Relaxed structures: Ta(110) on Ta2C(01−12) (anti-CdI2 structure)

The metal film is strained to fit the substrate, and the learned potential PET-MAD placed it. DFT then relaxed the substrate's upper half and the film's two nearest planes, with the rest of the film rigid.

The substrate's slab alone (20 C and 40 Ta atoms), relaxed in r2SCAN+rVV10:
60
Lattice="0 7.2948 0 -12.4113 0 0 0 0 27.6007" pbc="T T F"
Ta -10.859 5.422 5.5
Ta -7.756 5.422 5.5
Ta -4.653 5.422 5.5
Ta -1.55 5.422 5.5
C -9.307 3.929 5.597
C -6.204 3.929 5.597
C -3.102 3.929 5.597
C 0.001 3.929 5.597
Ta -10.858 2.494 6.101
Ta -7.756 2.494 6.101
Ta -4.653 2.494 6.101
Ta -1.55 2.494 6.101
Ta -9.308 0.162 7.157
Ta -6.205 0.162 7.157
Ta -3.102 0.162 7.157
Ta 0.001 0.162 7.157
C -10.859 5.945 7.527
C -7.756 5.945 7.527
C -4.653 5.945 7.527
C -1.551 5.945 7.527
Ta -9.308 4.449 7.847
Ta -6.205 4.449 7.847
Ta -3.102 4.449 7.847
Ta 0.001 4.449 7.847
Ta -10.86 2.131 8.99
Ta -7.757 2.131 8.99
Ta -4.654 2.131 8.99
Ta -1.551 2.131 8.99
C -9.308 0.624 9.308
C -6.206 0.624 9.308
C -3.103 0.624 9.308
C 0 0.624 9.308
Ta -10.86 6.411 9.625
Ta -7.757 6.411 9.625
Ta -4.654 6.411 9.625
Ta -1.551 6.411 9.625
Ta -9.308 4.094 10.77
Ta -6.205 4.094 10.77
Ta -3.102 4.094 10.77
Ta 0.001 4.094 10.77
C -10.859 2.598 11.089
C -7.756 2.598 11.089
C -4.653 2.598 11.089
C -1.551 2.598 11.089
Ta -9.308 1.086 11.457
Ta -6.205 1.086 11.457
Ta -3.102 1.086 11.457
Ta 0 1.086 11.457
Ta -10.858 6.049 12.517
Ta -7.755 6.049 12.517
Ta -4.652 6.049 12.517
Ta -1.55 6.049 12.517
C -12.41 4.615 13.02
C -9.307 4.615 13.02
C -6.204 4.615 13.02
C -3.101 4.615 13.02
Ta -10.859 3.12 13.115
Ta -7.756 3.12 13.115
Ta -4.653 3.12 13.115
Ta -1.55 3.12 13.115

The strained film alone (44 Ta atoms), relaxed in r2SCAN+rVV10:
44
Lattice="0 7.2948 0 -12.4113 0 0 0 0 27.6007" pbc="T T F"
Ta -6.168 0.337 15.674
Ta -9.553 1.001 15.674
Ta -0.527 1.664 15.674
Ta -3.911 2.327 15.674
Ta -7.296 2.99 15.674
Ta -10.681 3.653 15.674
Ta -1.655 4.316 15.674
Ta -5.04 4.979 15.674
Ta -8.425 5.643 15.674
Ta -11.809 6.306 15.674
Ta -2.783 6.969 15.674
Ta -4.477 0.004 17.801
Ta -7.862 0.668 17.801
Ta -11.247 1.331 17.801
Ta -2.22 1.994 17.801
Ta -5.605 2.657 17.801
Ta -8.99 3.32 17.801
Ta -12.375 3.983 17.801
Ta -3.349 4.647 17.801
Ta -6.734 5.31 17.801
Ta -10.118 5.973 17.801
Ta -1.092 6.636 17.801
Ta -6.169 0.336 20.026
Ta -9.554 0.999 20.026
Ta -0.528 1.662 20.026
Ta -3.912 2.325 20.026
Ta -7.297 2.989 20.026
Ta -10.682 3.652 20.026
Ta -1.656 4.315 20.026
Ta -5.041 4.978 20.026
Ta -8.426 5.641 20.026
Ta -11.811 6.304 20.026
Ta -2.784 6.968 20.026
Ta -4.477 0.004 22.356
Ta -7.862 0.668 22.356
Ta -11.246 1.331 22.356
Ta -2.22 1.994 22.356
Ta -5.605 2.657 22.356
Ta -8.99 3.32 22.356
Ta -12.375 3.983 22.356
Ta -3.348 4.646 22.356
Ta -6.733 5.31 22.356
Ta -10.118 5.973 22.356
Ta -1.092 6.636 22.356
